Relaxed structures from a DFT study of Sb on Ge's site at the intrinsic stacking fault on (111) in Ge (Fd-3m)

They can include metastable forms, forms that only their symmetry keeps from distorting, and reference structures, such as a clean host or a free molecule. Many lattices were held, and may come from another functional. Learned potentials proposed many of the starting structures, and made any amorphous part.

A periodic cell with the fault and a point defect at one site (191 Ge and 1 Sb atoms, charge +1), relaxed in r2SCAN:
192
Lattice="12.0491 -6.9566 0 0 13.9131 0 0 0 26.2725" pbc="T T T"
Ge 6.021 -3.475 2.444
Ge 8.033 0.001 2.445
Ge 6.029 3.481 2.443
Ge 0 6.953 2.444
Ge 4.016 6.957 2.445
Ge 10.03 -3.473 2.451
Ge 4.026 0.008 2.451
Ge 2.019 3.483 2.451
Ge 10.043 3.468 2.451
Ge 8.024 6.964 2.451
Ge 2.007 10.424 2.451
Ge 0.001 0 2.617
Ge 8.027 -4.633 3.272
Ge 2.044 -1.179 3.292
Ge 6.03 -1.16 3.27
Ge 10.041 -1.154 3.271
Ge 4.024 2.324 3.272
Ge 8.031 2.318 3.27
Ge 0.001 2.36 3.292
Ge 2.01 5.802 3.27
Ge 6.021 5.797 3.27
Ge 10.007 5.778 3.293
Ge 0.001 9.268 3.272
Ge 4.021 9.273 3.271
Ge 8.031 -4.635 5.731
Ge 2.017 -1.163 5.749
Ge 6.026 -1.158 5.73
Ge 10.041 -1.158 5.73
Ge 0.001 2.329 5.749
Ge 4.019 2.321 5.731
Ge 8.033 2.319 5.73
Ge 2.009 5.799 5.73
Ge 6.024 5.798 5.729
Ge 10.033 5.794 5.749
Ge 0.001 9.274 5.731
Ge 4.017 9.276 5.73
Ge 10.039 -5.794 6.548
Ge 8.034 -2.316 6.547
Ge 2.013 1.163 6.549
Ge 6.027 1.16 6.547
Ge 10.041 1.161 6.547
Ge 4.017 4.64 6.547
Ge 2.01 8.117 6.547
Ge 6.025 8.117 6.546
Ge 0.001 11.592 6.548
Ge 4.026 -2.322 6.556
Ge 0.001 4.649 6.556
Ge 8.025 4.635 6.555
Ge 10.04 -5.796 9.004
Ge 4.018 -2.319 9.009
Ge 8.032 -2.318 9.003
Ge 2.009 1.161 9.004
Ge 6.024 1.16 9.003
Ge 10.04 1.16 9.003
Ge 0 4.642 9.009
Ge 4.016 4.639 9.003
Ge 8.03 4.637 9.009
Ge 2.008 8.117 9.003
Ge 6.024 8.117 9.002
Ge 0 11.594 9.004
Ge 6.027 -3.478 9.825
Ge 10.04 -3.476 9.822
Ge 0 0.001 9.821
Ge 4.018 0.001 9.823
Ge 8.033 0.001 9.822
Ge 2.009 3.48 9.823
Ge 6.023 3.478 9.825
Ge 10.041 3.479 9.822
Ge 0 6.96 9.825
Ge 4.017 6.958 9.822
Ge 8.032 6.958 9.822
Ge 2.009 10.435 9.823
Ge 6.026 -3.477 12.298
Ge 10.041 -3.477 12.296
Ge 0.001 0.001 12.295
Ge 4.017 0.002 12.297
Ge 8.033 0.002 12.297
Ge 2.009 3.48 12.297
Ge 6.024 3.479 12.298
Ge 10.042 3.479 12.297
Ge 0 6.959 12.299
Ge 4.017 6.958 12.297
Ge 8.033 6.959 12.296
Ge 2.008 10.436 12.297
Ge 10.04 -5.796 13.118
Ge 4.015 -2.318 13.117
Ge 8.032 -2.318 13.119
Ge 2.007 1.16 13.119
Ge 6.024 1.16 13.12
Ge 10.04 1.161 13.12
Ge -0.001 4.638 13.117
Ge 4.015 4.639 13.12
Ge 8.032 4.639 13.117
Ge 2.008 8.117 13.12
Ge 6.024 8.116 13.119
Ge -0.001 11.595 13.119
Ge 10.04 -5.796 15.593
Ge 4.015 -2.318 15.591
Ge 8.032 -2.318 15.594
Ge 2.008 1.16 15.594
Ge 6.024 1.16 15.594
Ge 10.04 1.16 15.594
Ge -0.001 4.637 15.591
Ge 4.016 4.639 15.594
Ge 8.033 4.639 15.591
Ge 2.008 8.117 15.594
Ge 6.024 8.117 15.593
Ge 0 11.595 15.593
Ge 6.023 -3.476 16.409
Ge 10.041 -3.477 16.411
Ge 0 0.001 16.412
Ge 4.017 0.001 16.412
Ge 8.033 0.001 16.413
Ge 2.008 3.48 16.411
Ge 6.027 3.481 16.409
Ge 10.041 3.48 16.411
Ge 0 6.956 16.409
Ge 4.017 6.958 16.413
Ge 8.033 6.957 16.411
Ge 2.009 10.436 16.411
Ge 6.019 -3.476 18.863
Ge 10.039 -3.477 18.867
Ge -0.001 -0.001 18.868
Ge 4.017 0 18.867
Ge 8.032 0 18.868
Ge 12.048 -0.005 18.863
Ge 2.008 3.48 18.867
Ge 6.027 3.481 18.863
Ge 10.039 3.476 18.866
Ge 4.015 6.956 18.868
Ge 8.03 6.956 18.866
Ge 2.008 10.433 18.867
Ge 8.027 -4.635 19.673
Ge 2.009 -1.16 19.68
Ge 6.024 -1.159 19.684
Ge 10.04 -1.159 19.684
Ge -0.001 2.32 19.68
Ge 4.02 2.322 19.673
Ge 8.032 2.319 19.684
Ge 2.008 5.797 19.684
Ge 6.024 5.798 19.684
Ge 10.039 5.797 19.68
Ge -0.001 9.27 19.673
Ge 4.016 9.275 19.684
Ge 8.016 -4.629 22.129
Ge 2.019 -1.166 22.14
Ge 6.026 -1.158 22.143
Ge 10.037 -1.158 22.143
Ge -0.001 2.331 22.14
Ge 4.031 2.328 22.129
Ge 8.032 2.316 22.143
Ge 2.009 5.798 22.143
Ge 6.021 5.798 22.143
Ge 10.03 5.79 22.14
Ge -0.001 9.257 22.129
Ge 4.015 9.272 22.143
Ge 10.03 -5.791 22.922
Ge 2.019 1.165 22.922
Ge 0 11.582 22.922
Ge 4.024 -2.323 22.963
Ge 8.032 -2.317 22.966
Ge 6.026 1.159 22.966
Ge 10.038 1.158 22.966
Ge -0.001 4.646 22.963
Ge 4.016 4.64 22.966
Ge 8.025 4.634 22.963
Ge 2.01 8.115 22.966
Ge 6.022 8.115 22.966
Ge 9.9 -5.716 25.371
Ge 4.023 -2.322 25.421
Ge 8.017 -2.306 25.425
Ge 10.037 1.14 25.425
Ge 2.149 1.241 25.372
Ge 6.043 1.167 25.425
Ge 0 4.645 25.421
Ge 8.027 4.634 25.421
Ge 4.031 4.65 25.425
Ge 2.011 8.097 25.425
Ge 6.006 8.122 25.425
Ge 0 11.431 25.372
Ge 6.026 -3.479 26.258
Ge 10.031 -3.435 26.264
Sb 0 0 26.255
Ge 4.059 -0.013 26.264
Ge 8.033 0 26.258
Ge 10.009 3.448 26.264
Ge 2.018 3.522 26.264
Ge 6.024 3.479 26.257
Ge 7.99 6.944 26.264
Ge 0 6.958 26.258
Ge 4.016 6.957 26.258
Ge 2.042 10.405 26.264
